Relaxed crystal structures

Sc2S2ICl (Pmm2), relaxed in r2SCAN+D3:
{"group": "Pmm2", "cell": {"a": 3.785, "b": 5.078, "c": 8.163}, "sites": [["Sc", "1a", 0, 0, 0], ["Sc", "1d", 0.5, 0.5, 0.2502], ["S", "1b", 0, 0.5, 0.0372], ["S", "1c", 0.5, 0, 0.2157], ["I", "1b", 0, 0.5, 0.5115], ["Cl", "1c", 0.5, 0, 0.7959]]}

ZnSc2S4 (Fd-3m), relaxed in r2SCAN+D3:
{"group": "Fd-3m", "origin": 2, "cell": {"a": 10.437}, "sites": [["Zn", "8a", 0.125, 0.125, 0.125], ["Sc", "16d", 0.5, 0.5, 0.5], ["S", "32e", 0.2543, 0.2543, 0.2543]]}

CuScS2 (P3m1), relaxed in r2SCAN+D3:
{"group": "P3m1", "cell": {"a": 3.712, "c": 5.96}, "sites": [["Sc", "1a", 0, 0, 0], ["S", "1b", "1/3", "2/3", 0.2255], ["S", "1c", "2/3", "1/3", 0.7406], ["Cu", "1b", "1/3", "2/3", 0.602]]}

MgSc2S4 (Fd-3m), relaxed in r2SCAN+D3:
{"group": "Fd-3m", "origin": 2, "cell": {"a": 10.608}, "sites": [["Mg", "8a", 0.125, 0.125, 0.125], ["Sc", "16d", 0.5, 0.5, 0.5], ["S", "32e", 0.2575, 0.2575, 0.2575]]}

ZnSc2SeS3 (R-3m), relaxed in r2SCAN+D3:
{"group": "R-3m", "cell": {"a": 7.444, "c": 18.396}, "sites": [["Zn", "6c", 0, 0, 0.1156], ["Sc", "3b", 0, 0, 0.5], ["Sc", "9e", 0.5, 0, 0], ["Se", "6c", 0, 0, 0.2486], ["S", "18h", 0.1745, -0.1745, 0.0807]]}

Sc2ZrS5 (C2/m), relaxed in r2SCAN+D3:
{"group": "C2/m", "cell": {"a": 12.386, "b": 3.66, "c": 9.184, "beta": 122.2}, "sites": [["Zr", "2a", 0, 0, 0], ["Sc", "4i", 0.5891, 0, 0.3955], ["S", "4i", 0.5972, 0, 0.9114], ["S", "4i", 0.191, 0, 0.3118], ["S", "2c", 0, 0, 0.5]]}

CaSc2TiS6 (C2/m), relaxed in r2SCAN+D3:
{"group": "C2/m", "cell": {"a": 6.225, "b": 10.904, "c": 6.807, "beta": 106.96}, "sites": [["Ti", "2b", 0, 0.5, 0], ["Sc", "4g", 0, 0.1662, 0], ["Ca", "2c", 0, 0, 0.5], ["S", "4i", 0.2495, 0, 0.2182], ["S", "8j", 0.227, 0.3403, 0.217]]}

CuSc2S3Cl (R-3m), relaxed in r2SCAN+D3:
{"group": "R-3m", "cell": {"a": 7.378, "c": 18.17}, "sites": [["Cu", "6c", 0, 0, 0.084], ["Sc", "3b", 0, 0, 0.5], ["Sc", "9e", 0.5, 0, 0], ["Cl", "6c", 0, 0, 0.2519], ["S", "18h", 0.1744, -0.1744, 0.0799]]}
